Relaxed structures from a DFT study of interstitial C near the interface of SiO2 on 4H-SiC(11-20)

They can include metastable forms and reference structures, such as a clean host or a free molecule. Learned potentials proposed many of the starting structures, and made any amorphous part.

A periodic cell (C81H4O57Si106, charge +2), relaxed in r2SCAN:
248
Lattice="10.6618 0 0 0 10.0772 0 0.455 0.5969 26.1351" pbc="T T T"
C 8.104 2.124 0.512
Si 2.804 0.168 0.608
C 2.824 2.088 0.578
Si 6.343 7.634 0.647
C 6.419 9.529 0.602
Si 8.119 0.223 0.697
Si 4.572 5.199 0.705
C 4.553 7.088 0.657
C 10.051 7.232 0.733
C 1.088 9.524 0.747
Si 1.021 2.644 0.757
Si 6.331 2.734 0.752
C 0.933 4.541 0.768
C 6.336 4.606 0.802
Si 9.922 5.364 0.766
Si 1.176 7.68 0.875
Si 5.447 0.161 2.143
Si 9.02 2.74 2.116
Si 0.124 0.183 2.207
C 5.461 2.048 2.248
Si 3.698 2.679 2.169
C 3.684 4.562 2.231
C 7.27 7.118 2.212
Si 3.718 7.723 2.237
Si 9.045 7.782 2.217
C 3.674 9.627 2.188
C 9.013 9.669 2.219
C 0.118 2.066 2.254
C 9.026 4.63 2.256
Si 1.912 5.173 2.271
Si 7.249 5.234 2.288
C 1.983 7.043 2.365
Si 2.799 0.177 3.73
Si 8.125 0.205 3.739
C 2.793 2.069 3.733
C 8.132 2.098 3.711
Si 6.377 7.742 3.746
C 6.355 9.626 3.716
Si 1.011 2.69 3.776
Si 6.35 2.692 3.763
C 1.015 4.571 3.81
C 6.347 4.581 3.802
Si 4.577 5.209 3.763
Si 9.909 5.223 3.786
C 4.61 7.109 3.77
C 9.913 7.124 3.776
Si 1.033 7.729 3.805
C 1.026 9.619 3.756
Si 0.13 0.177 5.287
Si 5.462 0.176 5.264
C 0.125 2.067 5.318
C 5.461 2.068 5.308
Si 3.683 2.691 5.273
Si 9.014 2.702 5.271
C 3.685 4.581 5.31
C 9.016 4.588 5.321
Si 1.913 5.213 5.317
Si 7.24 5.218 5.313
C 1.921 7.107 5.342
C 7.251 7.113 5.303
Si 3.698 7.734 5.291
Si 9.02 7.744 5.296
C 3.687 9.622 5.286
C 9.011 9.634 5.292
Si 2.796 0.176 6.817
Si 8.123 0.181 6.819
C 2.791 2.07 6.83
C 8.123 2.075 6.831
Si 1.014 2.691 6.84
Si 6.346 2.694 6.835
Si 4.578 5.215 6.831
Si 9.906 5.218 6.837
C 4.582 7.109 6.839
C 9.912 7.113 6.847
Si 1.024 7.737 6.846
Si 6.357 7.737 6.823
C 1.018 9.624 6.843
C 6.348 9.624 6.826
C 1.016 4.579 6.866
C 6.351 4.583 6.859
C 5.45 2.069 8.388
C 10.784 2.076 8.402
Si 3.676 2.689 8.357
Si 9.006 2.694 8.366
C 3.683 4.581 8.387
C 9.023 4.583 8.386
Si 1.913 5.215 8.369
Si 7.247 5.218 8.371
C 1.917 7.106 8.397
C 7.248 7.112 8.377
Si 3.694 7.736 8.358
Si 9.019 7.738 8.364
C 3.68 9.621 8.375
C 9.011 9.625 8.375
Si 5.457 10.252 8.358
Si 10.785 10.257 8.366
C 2.782 2.066 9.911
C 8.102 2.061 9.915
Si 1.011 2.677 9.933
Si 6.329 2.687 9.919
C 6.351 4.577 9.917
Si 4.605 5.218 9.886
Si 9.899 5.223 9.902
C 4.59 7.109 9.902
C 9.918 7.111 9.919
Si 6.366 7.74 9.899
Si 1.019 7.751 9.897
C 1.012 9.623 9.919
C 6.339 9.626 9.916
Si 2.792 10.249 9.903
Si 8.114 10.245 9.898
C 1.024 4.581 9.97
Si 2.077 5.33 11.298
Si 3.663 2.681 11.431
Si 8.962 2.666 11.447
C 8.965 4.564 11.41
Si 7.203 5.218 11.441
C 7.269 7.108 11.446
Si 9.037 7.736 11.441
Si 3.734 7.751 11.428
Si 10.762 10.204 11.444
C 10.73 2.014 11.469
C 5.436 2.081 11.489
C 3.742 4.57 11.469
C 1.94 7.162 11.456
C 3.68 9.628 11.461
C 8.991 9.61 11.455
Si 5.451 10.266 11.452
C 2.725 2.059 12.946
Si 9.687 5.254 12.938
C 4.644 7.07 12.923
C 8.07 2.047 13.006
Si 0.939 2.422 13.042
Si 6.316 2.702 13.041
C 0.657 4.284 12.991
C 6.381 4.589 13.039
Si 4.619 5.196 13.039
C 9.953 7.092 13.005
Si 1.083 7.747 13.047
Si 6.391 7.755 12.963
C 0.994 9.625 13.026
C 6.306 9.641 12.994
Si 2.784 10.236 13
Si 8.081 10.222 12.989
C 1.662 5.028 13.187
Si 3.901 7.763 14.428
Si 3.558 2.627 14.493
Si 8.931 2.716 14.473
C 9.014 4.604 14.509
Si 7.264 5.32 14.539
C 7.257 7.171 14.522
Si 9.016 7.694 14.546
C 8.979 9.542 14.476
C 3.737 9.591 14.507
Si 10.677 10.181 14.548
C 10.665 2.001 14.632
C 5.352 2.068 14.581
C 2.116 7.329 14.626
Si 5.472 10.255 14.59
C 3.814 4.535 14.681
Si 2.248 5.531 14.918
H 8.484 9.909 15.384
H 2.853 2.139 15.69
O 0.999 5.055 15.812
O 9.735 6.923 15.848
O 4.775 7.318 15.764
O 6.227 9.506 15.84
O 3.086 9.609 15.834
O 5.533 2.677 15.901
O 6.487 5.013 15.932
Si 10.041 5.319 15.928
O 0.564 9.514 15.921
O 8.436 2.346 15.998
O 0.328 2.415 15.99
Si 6.319 7.862 16.017
Si 5.068 4.255 16.087
Si 1.836 8.524 16.054
Si 9.679 2.793 16.982
O 9.64 4.421 17.214
O 6.981 7.512 17.443
O 1.713 7.65 17.383
O 4.367 4.609 17.47
O 9.687 2.054 18.367
Si 4.567 4.265 19.048
Si 1.769 7.803 19.008
Si 7.197 8.134 18.957
O 8.644 8.876 18.984
O 3.353 8.022 19.244
O 5.885 9.067 19.153
O 4.006 2.796 19.293
O 6.142 4.303 19.362
O 0.664 8.928 19.376
O 3.717 10.42 19.627
O 1.422 6.465 19.848
O 3.763 5.315 19.934
Si 4.441 9.027 19.885
Si 9.325 2.103 19.954
Si 9.862 9.204 20.032
O 1.713 1.994 20.246
O 7.772 2.432 20.169
O 7.218 7.075 20.161
Si 3.302 1.731 20.261
O 9.714 0.655 20.496
O 10.18 3.215 20.74
Si 6.889 3.682 20.668
Si 2.478 5.701 20.833
Si 1.002 2.974 21.322
O 7.758 4.852 21.339
O 1.759 4.395 21.424
O 9.742 8.374 21.396
O 4.639 8.649 21.436
Si 7.191 6.335 21.608
O 5.795 3.243 21.745
O 3.714 1.774 21.815
O 3.029 6.628 22.04
O 5.667 6.339 22.166
Si 4.434 7.364 22.402
Si 5.003 2.2 22.674
O 1.015 2.284 22.793
O 8.122 6.988 22.753
Si 8.999 8.341 22.828
O 5.911 0.918 22.973
O 8.005 9.573 23.121
Si 7.203 0.658 23.91
O 8.084 2.026 23.916
O 4.442 7.889 23.922
O 4.545 2.899 24.043
O 10.046 3.777 24.039
O 10.148 8.272 23.969
Si 0.859 3.128 24.162
O 2.225 4.017 24.337
O 7.591 4.563 24.424
Si 8.647 3.307 24.729
Si 3.641 3.672 25.115
Si 3.97 8.359 25.378
Si 10.309 8.986 25.399
O 6.48 10.474 25.37
O 4.316 5.102 25.525
Si 7.768 5.801 25.488
O 7.45 7.426 25.457
O 0.976 9.96 25.522
O 3.878 9.998 25.476
O 9.155 10.12 25.517
O 0.755 2.453 25.637
H 6.012 2.882 25.731
O 9.378 5.658 25.669
O 2.481 7.748 25.699
H 1.916 5.533 26.032

A periodic cell (C81H4O57Si106, charge +1, net moment 1 μB), relaxed in r2SCAN:
248
Lattice="10.6618 0 0 0 10.0772 0 0.455 0.5969 26.1351" pbc="T T T"
C 8.095 2.13 0.512
Si 2.795 0.174 0.611
C 2.806 2.095 0.588
C 4.542 7.094 0.649
C 6.415 9.532 0.613
Si 8.112 0.228 0.704
Si 4.562 5.203 0.703
C 10.041 7.241 0.733
Si 6.334 7.639 0.654
C 1.078 9.534 0.75
Si 1.005 2.652 0.761
Si 6.32 2.741 0.756
C 0.921 4.549 0.763
C 6.327 4.613 0.803
Si 9.911 5.372 0.768
Si 1.167 7.689 0.875
Si 5.436 0.169 2.149
Si 9.007 2.748 2.122
Si 0.115 0.191 2.212
C 5.448 2.056 2.247
Si 3.684 2.687 2.177
C 3.671 4.571 2.225
C 7.258 7.124 2.214
Si 3.707 7.731 2.236
Si 9.034 7.789 2.221
C 3.664 9.634 2.186
C 9.005 9.676 2.219
C 0.104 2.075 2.253
C 9.014 4.639 2.252
Si 1.899 5.182 2.27
Si 7.236 5.241 2.293
C 1.971 7.051 2.36
Si 2.787 0.187 3.734
Si 8.113 0.215 3.742
C 2.779 2.079 3.734
C 8.117 2.107 3.708
C 6.343 9.635 3.715
Si 0.997 2.7 3.779
Si 6.335 2.701 3.769
C 1.001 4.581 3.801
C 6.333 4.59 3.8
Si 4.563 5.219 3.764
Si 9.895 5.232 3.786
C 4.597 7.118 3.765
C 9.901 7.134 3.772
Si 1.021 7.739 3.806
Si 6.364 7.751 3.75
C 1.014 9.628 3.753
Si 0.116 0.188 5.29
Si 5.447 0.186 5.269
C 0.111 2.079 5.314
C 5.446 2.079 5.307
Si 3.668 2.703 5.281
Si 8.999 2.713 5.273
C 3.669 4.593 5.302
C 8.999 4.599 5.313
Si 1.895 5.224 5.315
Si 7.224 5.228 5.316
C 1.905 7.119 5.334
C 7.236 7.124 5.3
Si 3.682 7.745 5.292
Si 9.006 7.754 5.298
C 3.672 9.633 5.284
C 8.997 9.645 5.287
Si 2.779 0.189 6.821
Si 8.108 0.193 6.821
C 2.777 2.083 6.833
C 8.107 2.087 6.825
Si 0.999 2.708 6.845
Si 6.33 2.706 6.841
C 1 4.595 6.849
Si 4.558 5.227 6.83
Si 9.889 5.231 6.835
C 4.565 7.122 6.833
C 9.894 7.127 6.839
Si 1.008 7.75 6.846
Si 6.339 7.748 6.826
C 1.002 9.637 6.836
C 6.332 9.636 6.823
C 6.331 4.595 6.852
Si 10.771 0.194 8.367
C 5.439 2.083 8.392
C 10.77 2.088 8.395
Si 3.661 2.706 8.372
Si 8.993 2.71 8.365
C 3.661 4.595 8.369
C 8.995 4.598 8.369
Si 1.888 5.231 8.369
Si 7.221 5.228 8.373
C 1.898 7.126 8.381
C 7.227 7.123 8.371
Si 3.672 7.749 8.359
Si 9.002 7.751 8.364
C 3.664 9.637 8.371
C 8.993 9.639 8.367
Si 5.44 10.266 8.362
C 2.771 2.087 9.926
C 8.1 2.084 9.913
Si 0.995 2.716 9.933
Si 6.323 2.704 9.93
C 0.999 4.602 9.909
C 6.322 4.593 9.918
Si 4.554 5.229 9.883
Si 9.884 5.232 9.887
C 4.562 7.123 9.898
C 9.9 7.126 9.903
Si 6.34 7.747 9.899
Si 1.008 7.757 9.901
C 0.994 9.647 9.913
C 6.323 9.636 9.911
Si 2.769 10.273 9.904
Si 8.1 10.267 9.897
Si 8.984 2.709 11.443
C 3.657 4.58 11.432
C 8.98 4.594 11.414
Si 1.885 5.243 11.425
Si 7.224 5.223 11.432
C 1.906 7.137 11.441
C 7.255 7.115 11.431
Si 3.675 7.765 11.42
Si 9.023 7.758 11.43
C 8.988 9.644 11.436
Si 5.43 10.264 11.449
Si 10.755 10.291 11.438
C 5.43 2.079 11.5
C 10.763 2.107 11.504
Si 3.657 2.692 11.467
C 3.654 9.641 11.456
Si 4.621 5.267 12.837
C 0.972 4.633 12.944
Si 9.877 5.252 12.904
C 4.645 7.12 12.878
Si 6.382 7.754 12.947
C 2.748 2.063 12.996
C 8.078 2.064 12.989
C 6.332 4.576 13.026
C 9.918 7.137 12.976
Si 1.026 7.808 12.955
C 6.324 9.621 12.967
C 0.956 9.666 12.979
Si 2.724 10.233 12.982
Si 8.091 10.243 12.976
Si 1.004 2.742 13.063
Si 6.319 2.679 13.053
Si 8.973 2.752 14.43
C 9.027 4.626 14.43
Si 1.711 5.453 14.419
C 3.522 5.164 14.475
Si 7.297 5.288 14.481
Si 3.847 7.026 14.539
C 7.235 7.141 14.508
C 1.978 7.295 14.487
Si 8.998 7.711 14.515
C 3.689 9.643 14.531
C 8.984 9.568 14.475
Si 10.686 10.254 14.502
C 5.447 1.931 14.636
C 10.713 2.067 14.587
Si 3.565 2.294 14.635
Si 5.497 10.121 14.559
C 4.007 4.031 15.051
H 8.486 9.949 15.374
H 2.896 1.671 15.789
O 0.895 5.064 15.753
O 9.679 6.943 15.842
O 3.171 9.342 15.769
O 6.224 9.425 15.846
O 8.46 2.352 15.947
O 6.669 4.829 15.919
Si 9.953 5.325 15.899
O 4.795 7.238 15.856
Si 1.768 8.421 15.93
O 0.645 9.578 15.853
O 5.756 2.328 16.012
O 0.338 2.442 16.001
Si 6.333 7.792 16.02
Si 5.394 3.915 16.238
Si 9.673 2.809 16.951
O 9.577 4.434 17.204
O 1.687 7.608 17.305
O 7.016 7.435 17.444
O 4.65 4.419 17.549
O 9.606 2.075 18.348
Si 1.789 7.756 18.92
Si 7.232 8.055 18.95
O 8.667 8.819 18.989
Si 4.692 4.218 19.145
O 5.922 8.99 19.149
O 3.367 8.013 19.157
O 0.689 8.868 19.34
O 4.076 2.787 19.443
O 6.251 4.262 19.509
O 3.787 10.4 19.61
O 1.478 6.419 19.785
Si 4.463 8.978 19.842
Si 9.355 2.078 19.947
O 3.851 5.341 19.899
Si 9.901 9.165 20.007
O 7.263 6.998 20.166
Si 3.345 1.669 20.312
O 1.756 1.917 20.266
O 7.823 2.364 20.335
O 9.79 0.627 20.442
O 10.239 3.198 20.694
Si 6.957 3.627 20.822
Si 2.535 5.676 20.78
Si 1.047 2.945 21.297
O 1.845 4.347 21.358
O 9.783 8.365 21.393
O 4.629 8.605 21.399
O 7.807 4.817 21.48
Si 7.221 6.312 21.64
O 3.729 1.677 21.872
O 5.808 3.211 21.851
O 3.048 6.59 22.017
O 5.693 6.333 22.189
Si 4.44 7.343 22.394
Si 5.002 2.139 22.734
O 1.023 2.298 22.787
O 8.14 7.011 22.766
Si 9.034 8.351 22.82
O 5.924 0.864 23.003
O 8.053 9.594 23.108
Si 7.232 0.646 23.927
O 8.077 2.036 23.919
O 4.417 7.894 23.906
O 10.039 3.781 24.032
O 10.17 8.283 23.971
O 4.516 2.836 24.089
Si 0.855 3.141 24.157
O 2.224 4.027 24.331
O 7.584 4.569 24.431
Si 8.642 3.316 24.737
Si 3.627 3.667 25.13
Si 3.959 8.366 25.371
Si 10.303 8.996 25.404
O 6.487 10.466 25.375
O 4.316 5.098 25.517
Si 7.761 5.809 25.494
O 7.442 7.434 25.459
O 0.963 9.977 25.525
O 3.869 10.006 25.473
O 9.14 10.126 25.515
O 0.749 2.465 25.63
H 6.008 2.888 25.732
O 9.371 5.666 25.665
O 2.468 7.761 25.693
H 1.903 5.54 26.026

A periodic cell (C81H4O57Si106, charge -1, net moment 1 μB), relaxed in r2SCAN:
248
Lattice="10.6618 0 0 0 10.0772 0 0.455 0.5969 26.1351" pbc="T T T"
C 8.098 2.131 0.512
Si 2.796 0.174 0.615
C 2.805 2.094 0.589
C 6.417 9.533 0.614
Si 8.115 0.229 0.708
Si 4.564 5.202 0.701
C 4.547 7.094 0.651
C 10.044 7.24 0.731
Si 6.338 7.64 0.657
C 1.079 9.532 0.749
Si 1.004 2.65 0.76
Si 6.323 2.742 0.755
C 0.923 4.547 0.761
C 6.33 4.615 0.798
Si 9.913 5.371 0.77
Si 1.17 7.688 0.877
Si 9.009 2.748 2.127
Si 0.117 0.19 2.216
Si 5.439 0.168 2.152
C 0.105 2.073 2.249
C 5.45 2.057 2.241
Si 3.684 2.686 2.177
C 3.674 4.57 2.216
C 9.018 4.639 2.249
C 7.264 7.124 2.209
Si 3.711 7.73 2.24
Si 9.039 7.788 2.225
C 3.666 9.634 2.182
C 9.007 9.675 2.218
Si 1.902 5.179 2.272
Si 7.24 5.241 2.293
C 1.975 7.05 2.358
Si 2.789 0.185 3.736
Si 8.116 0.213 3.748
C 2.78 2.077 3.724
C 8.119 2.106 3.704
C 6.346 9.634 3.709
Si 0.999 2.698 3.783
Si 6.337 2.7 3.769
C 1.005 4.58 3.797
C 6.337 4.59 3.789
Si 4.566 5.218 3.759
Si 9.899 5.231 3.791
C 4.602 7.117 3.757
C 9.906 7.133 3.769
Si 1.026 7.737 3.813
Si 6.369 7.75 3.753
C 1.017 9.627 3.75
Si 0.119 0.186 5.299
Si 5.45 0.186 5.273
C 0.112 2.077 5.308
C 5.448 2.078 5.296
Si 3.669 2.702 5.278
Si 9.002 2.712 5.28
C 3.673 4.591 5.281
C 9.006 4.599 5.308
Si 1.9 5.221 5.323
Si 7.231 5.226 5.315
C 1.909 7.117 5.332
C 7.242 7.123 5.291
Si 3.687 7.743 5.293
Si 9.012 7.752 5.306
C 3.675 9.632 5.274
C 9 9.643 5.285
Si 2.781 0.187 6.823
Si 8.111 0.192 6.831
C 2.776 2.08 6.811
C 8.109 2.086 6.818
Si 6.331 2.707 6.842
C 1.007 4.593 6.849
C 6.339 4.595 6.832
Si 4.564 5.226 6.815
Si 9.897 5.228 6.846
C 4.571 7.121 6.815
C 9.899 7.125 6.837
Si 6.345 7.747 6.829
C 1.004 9.634 6.834
C 6.335 9.636 6.814
Si 1 2.705 6.853
Si 1.014 7.745 6.861
C 3.671 4.592 8.322
C 5.438 2.083 8.374
C 10.769 2.084 8.389
Si 3.659 2.706 8.36
Si 8.995 2.71 8.374
C 9.008 4.598 8.367
Si 1.899 5.224 8.39
Si 7.233 5.228 8.366
C 1.902 7.121 8.386
C 7.234 7.124 8.357
Si 3.677 7.747 8.356
Si 9.009 7.748 8.379
C 3.664 9.635 8.354
C 8.995 9.637 8.365
Si 5.44 10.266 8.366
Si 10.772 10.267 8.384
Si 4.561 5.225 9.845
C 2.763 2.08 9.885
C 8.097 2.084 9.905
Si 0.992 2.712 9.947
Si 6.321 2.711 9.928
C 1.016 4.598 9.928
C 6.343 4.599 9.882
Si 9.911 5.226 9.907
C 4.565 7.122 9.865
C 9.906 7.122 9.906
Si 1.015 7.743 9.934
Si 6.342 7.746 9.9
C 0.993 9.636 9.917
C 6.322 9.638 9.901
Si 2.765 10.272 9.901
Si 8.1 10.266 9.911
C 3.674 4.57 11.327
Si 3.644 2.7 11.434
C 9.026 4.595 11.42
Si 7.264 5.226 11.408
C 7.265 7.126 11.416
Si 3.673 7.767 11.408
C 3.645 9.643 11.428
C 8.987 9.638 11.44
Si 5.417 10.275 11.448
C 5.417 2.084 11.47
C 10.749 2.089 11.501
Si 8.981 2.709 11.452
Si 1.914 5.224 11.496
C 1.904 7.122 11.467
Si 9.029 7.749 11.453
Si 10.758 10.272 11.467
Si 4.657 5.259 12.739
C 4.652 7.146 12.809
C 2.713 2.051 12.919
C 6.378 4.582 12.902
Si 6.351 7.782 12.93
C 8.049 2.068 12.976
Si 6.281 2.713 13.043
C 1.02 4.61 13.048
Si 9.901 5.234 12.973
C 9.907 7.121 13.004
Si 1.044 7.741 13.042
C 0.956 9.629 13.005
C 6.307 9.659 12.966
Si 2.718 10.236 12.972
Si 8.073 10.254 12.978
Si 0.991 2.741 13.072
C 3.745 5.173 14.214
Si 8.92 2.753 14.429
Si 7.158 5.286 14.445
C 8.928 4.629 14.462
Si 3.821 6.949 14.466
C 7.181 7.156 14.49
Si 8.944 7.71 14.52
C 8.963 9.567 14.47
C 3.679 9.661 14.511
Si 10.673 10.24 14.522
C 5.324 2.022 14.612
C 10.666 2.061 14.596
Si 3.445 2.401 14.584
C 1.971 7.223 14.572
Si 5.457 10.206 14.564
Si 1.906 5.245 14.66
C 3.349 4.1 15.219
H 8.456 9.953 15.363
H 2.793 1.57 15.608
O 6.247 4.88 15.724
O 3.141 9.396 15.748
O 0.76 5.134 15.835
O 4.716 7.311 15.823
O 6.199 9.471 15.835
O 8.372 2.331 15.936
Si 9.845 5.352 15.922
O 9.547 6.968 15.891
Si 1.786 8.423 15.919
O 0.615 9.553 15.879
O 5.504 2.505 15.999
O 10.913 2.461 16.018
Si 6.252 7.826 15.978
Si 4.901 4.058 16.176
Si 9.57 2.828 16.934
O 9.422 4.44 17.221
O 1.728 7.658 17.338
O 6.931 7.488 17.436
O 4.612 4.624 17.651
O 9.526 2.085 18.342
Si 1.82 7.751 18.931
Si 7.204 8.089 18.922
O 8.664 8.821 18.984
Si 4.716 4.223 19.171
O 3.407 7.952 19.228
O 5.924 9.061 19.199
O 4.232 2.711 19.38
O 0.713 8.854 19.387
O 6.269 4.307 19.568
O 3.671 10.361 19.652
O 1.497 6.408 19.795
Si 9.335 2.079 19.935
Si 4.456 8.991 19.868
Si 9.906 9.165 19.99
O 3.827 5.189 20.086
O 1.811 2.081 20.228
O 7.24 7.033 20.155
Si 3.376 1.708 20.273
O 9.807 0.632 20.424
O 7.818 2.361 20.396
O 10.22 3.194 20.693
Si 2.504 5.684 20.846
Si 6.978 3.652 20.855
Si 1.028 2.996 21.305
O 9.771 8.381 21.391
O 4.645 8.643 21.435
O 1.713 4.442 21.494
O 7.834 4.853 21.495
Si 7.213 6.339 21.619
O 3.752 1.732 21.841
O 5.853 3.252 21.921
O 3.031 6.642 22.051
O 5.686 6.346 22.183
Si 4.443 7.365 22.401
Si 5.011 2.16 22.733
O 1.021 2.287 22.777
O 8.114 7.041 22.763
Si 9.025 8.367 22.813
O 5.915 0.871 23.005
O 8.056 9.616 23.111
Si 7.224 0.657 23.926
O 8.073 2.044 23.925
O 4.442 7.897 23.923
O 10.043 3.777 24.032
O 10.161 8.288 23.968
O 4.504 2.817 24.103
Si 0.86 3.132 24.148
O 2.225 4.021 24.333
O 7.592 4.574 24.43
Si 8.646 3.319 24.741
Si 3.625 3.663 25.136
Si 3.966 8.368 25.378
Si 10.304 8.995 25.404
O 6.488 10.469 25.376
O 4.319 5.094 25.513
Si 7.765 5.813 25.493
O 7.447 7.437 25.459
O 0.966 9.973 25.521
O 3.87 10.008 25.474
O 9.145 10.129 25.518
O 0.753 2.461 25.624
H 6.016 2.896 25.725
O 9.376 5.669 25.662
O 2.473 7.763 25.692
H 1.904 5.538 26.023

A periodic cell (C81H4O57Si106, charge -2), relaxed in r2SCAN:
248
Lattice="10.6618 0 0 0 10.0772 0 0.455 0.5969 26.1351" pbc="T T T"
C 8.098 2.128 0.511
Si 2.798 0.17 0.615
C 2.805 2.091 0.588
C 4.548 7.09 0.646
C 6.418 9.53 0.615
Si 8.116 0.225 0.711
Si 4.565 5.199 0.7
C 10.047 7.237 0.729
Si 6.34 7.636 0.658
C 1.081 9.529 0.748
Si 1.004 2.646 0.759
Si 6.324 2.74 0.756
C 0.924 4.544 0.758
C 6.332 4.612 0.796
Si 9.914 5.367 0.771
Si 1.173 7.684 0.876
Si 9.01 2.744 2.13
Si 0.119 0.186 2.217
Si 5.441 0.165 2.153
C 0.105 2.069 2.246
C 5.45 2.053 2.238
Si 3.685 2.683 2.178
C 3.675 4.566 2.213
C 9.019 4.635 2.248
C 7.266 7.12 2.206
Si 3.713 7.726 2.237
Si 9.042 7.785 2.226
C 3.668 9.63 2.179
C 9.009 9.672 2.217
Si 1.903 5.175 2.272
Si 7.241 5.237 2.294
C 1.977 7.046 2.354
Si 2.791 0.182 3.737
C 2.781 2.073 3.721
C 8.12 2.102 3.701
C 4.604 7.113 3.75
C 1.018 9.623 3.747
C 6.348 9.63 3.706
Si 8.118 0.209 3.75
Si 1 2.694 3.784
Si 6.338 2.696 3.771
C 1.006 4.576 3.794
C 6.339 4.586 3.787
Si 4.567 5.214 3.76
Si 9.901 5.227 3.793
C 9.908 7.129 3.765
Si 1.028 7.733 3.813
Si 6.371 7.746 3.753
Si 0.121 0.182 5.302
Si 5.452 0.181 5.275
C 0.114 2.073 5.305
C 5.449 2.074 5.293
Si 3.67 2.698 5.281
Si 9.003 2.708 5.283
C 3.675 4.587 5.277
C 9.007 4.595 5.305
Si 1.902 5.216 5.325
Si 7.232 5.222 5.318
C 1.911 7.113 5.327
C 7.244 7.119 5.285
Si 3.689 7.739 5.29
Si 9.014 7.748 5.306
C 3.676 9.628 5.267
C 9.002 9.639 5.281
Si 2.783 0.183 6.824
Si 8.114 0.187 6.833
C 2.778 2.076 6.807
C 8.11 2.081 6.815
Si 6.332 2.702 6.846
C 1.008 4.589 6.845
C 6.34 4.591 6.83
Si 4.565 5.221 6.819
Si 9.898 5.223 6.849
C 4.574 7.116 6.802
C 9.902 7.12 6.83
Si 6.347 7.742 6.829
C 1.006 9.63 6.83
C 6.338 9.631 6.808
Si 1.001 2.701 6.856
Si 1.016 7.741 6.862
C 3.672 4.587 8.32
C 7.238 7.118 8.349
Si 3.678 7.742 8.347
C 3.666 9.632 8.346
C 5.44 2.078 8.371
C 10.772 2.08 8.386
Si 3.66 2.702 8.366
Si 8.997 2.705 8.379
C 9.009 4.593 8.364
Si 1.901 5.22 8.395
Si 7.234 5.223 8.372
C 1.904 7.117 8.377
Si 9.012 7.743 8.379
C 8.998 9.632 8.36
Si 5.442 10.261 8.368
Si 10.775 10.263 8.389
C 4.567 7.113 9.838
C 2.764 2.077 9.882
C 8.1 2.079 9.902
Si 6.322 2.705 9.935
C 1.018 4.596 9.925
C 6.343 4.592 9.881
Si 4.56 5.217 9.857
Si 9.913 5.222 9.911
C 9.911 7.118 9.896
Si 1.02 7.739 9.937
Si 6.342 7.738 9.899
C 0.995 9.633 9.915
C 6.328 9.631 9.892
Si 2.767 10.27 9.904
Si 8.105 10.26 9.914
Si 0.997 2.711 9.953
C 3.676 4.56 11.337
Si 3.646 2.692 11.445
C 9.024 4.589 11.416
Si 7.257 5.218 11.419
C 7.274 7.117 11.401
Si 9.03 7.745 11.447
Si 3.681 7.767 11.385
C 3.65 9.639 11.409
C 8.994 9.636 11.435
Si 5.418 10.266 11.447
C 5.421 2.076 11.465
C 10.756 2.089 11.5
Si 8.986 2.705 11.455
Si 1.923 5.225 11.508
C 1.907 7.123 11.462
Si 10.771 10.272 11.48
C 4.677 7.147 12.742
Si 4.647 5.295 12.758
C 2.725 2.029 12.925
C 6.366 4.572 12.914
Si 6.355 7.783 12.913
C 8.053 2.065 12.972
C 1.027 4.609 13.045
Si 9.911 5.229 12.967
C 9.901 7.116 12.987
Si 1.032 7.749 13.049
C 0.969 9.634 13.012
C 6.307 9.656 12.958
Si 2.771 10.189 13.013
Si 8.066 10.25 12.977
Si 1.009 2.738 13.081
Si 6.276 2.698 13.055
C 3.737 5.319 14.227
Si 8.927 2.752 14.424
Si 7.165 5.288 14.443
Si 3.811 7.257 14.427
C 8.938 4.626 14.454
C 7.181 7.155 14.48
Si 8.944 7.705 14.508
C 3.726 9.356 14.458
C 8.962 9.562 14.457
Si 10.673 10.234 14.532
C 5.318 1.992 14.612
C 10.67 2.057 14.596
Si 3.462 2.442 14.577
Si 1.933 5.314 14.647
C 1.901 7.238 14.581
Si 5.402 10.162 14.564
C 3.394 4.16 15.19
H 8.448 9.94 15.349
H 2.822 1.583 15.587
O 6.291 4.876 15.744
O 0.781 5.108 15.826
O 3.066 9.424 15.777
O 6.218 9.472 15.831
O 8.377 2.334 15.934
Si 9.87 5.346 15.907
O 9.552 6.957 15.876
O 4.733 7.29 15.873
Si 1.749 8.44 15.932
O 0.55 9.557 15.919
O 5.502 2.509 15.993
O 10.919 2.451 16.021
Si 6.249 7.826 15.978
Si 4.921 4.077 16.152
Si 9.579 2.831 16.924
O 9.438 4.442 17.216
O 6.966 7.492 17.434
O 1.653 7.643 17.351
O 4.629 4.612 17.647
O 9.527 2.092 18.342
Si 1.8 7.751 18.927
Si 7.213 8.095 18.912
O 8.664 8.844 18.999
Si 4.718 4.223 19.161
O 3.393 7.945 19.22
O 5.92 9.052 19.197
O 4.265 2.701 19.394
O 0.722 8.873 19.42
O 6.262 4.335 19.592
O 3.663 10.356 19.655
O 1.481 6.418 19.815
Si 9.334 2.09 19.928
Si 4.447 8.982 19.85
Si 9.909 9.183 19.997
O 3.806 5.172 20.077
O 1.823 2.1 20.224
O 7.256 7.045 20.158
Si 3.384 1.708 20.268
O 9.806 0.648 20.439
O 7.818 2.374 20.396
O 10.222 3.203 20.692
Si 2.496 5.685 20.844
Si 6.978 3.662 20.86
Si 1.03 3.003 21.301
O 9.769 8.393 21.398
O 4.636 8.639 21.424
O 1.705 4.45 21.51
O 7.841 4.857 21.505
Si 7.22 6.344 21.613
O 3.754 1.73 21.841
O 5.863 3.252 21.937
O 3.037 6.632 22.054
O 5.692 6.35 22.179
Si 4.445 7.365 22.392
Si 5.012 2.159 22.732
O 1.021 2.286 22.773
O 8.117 7.041 22.768
Si 9.025 8.367 22.815
O 5.913 0.867 23.008
O 8.053 9.613 23.12
Si 7.222 0.656 23.928
O 8.073 2.041 23.926
O 4.444 7.899 23.916
O 10.044 3.774 24.033
O 10.16 8.286 23.971
O 4.502 2.81 24.105
Si 0.861 3.129 24.144
O 2.226 4.02 24.333
O 7.594 4.571 24.431
Si 8.647 3.316 24.742
Si 3.625 3.659 25.136
Si 3.968 8.365 25.373
Si 10.304 8.993 25.406
O 6.487 10.469 25.378
O 4.321 5.09 25.51
Si 7.766 5.811 25.492
O 7.449 7.435 25.458
O 0.967 9.97 25.519
O 3.87 10.005 25.471
O 9.147 10.127 25.519
O 0.755 2.457 25.621
H 6.019 2.897 25.724
O 9.378 5.668 25.661
O 2.474 7.761 25.688
H 1.904 5.534 26.021
